Relaxed structures from a DFT study of gaseous NbF3; name: niobium trifluoride

They can include metastable forms and fragments. An ion may have rearranged or come apart. Learned potentials proposed many of the starting structures.

The neutral form of NbF3 (3 F and 1 Nb atoms, triplet), relaxed in ωB97X-D3(BJ):
4
pbc="F F F"
Nb -0.023 0.051 -0.093
F -0.413 0.919 -1.694
F -1.175 -0.219 1.377
F 1.61 -0.75 0.41

The cation of NbF3 (3 F and 1 Nb atoms, charge +1, doublet), relaxed in ωB97X-D3(BJ):
4
pbc="F F F"
Nb -0.071 -0.198 -0.091
F -0.367 0.9 -1.481
F -1.2 -0.087 1.301
F 1.638 -0.615 0.272

The anion of NbF3 (3 F and 1 Nb atoms, charge -1, doublet), relaxed in ωB97X-D3(BJ):
4
pbc="F F F"
Nb -0.065 0.069 -0.093
F -0.391 0.966 -1.742
F -1.153 -0.255 1.461
F 1.609 -0.78 0.374
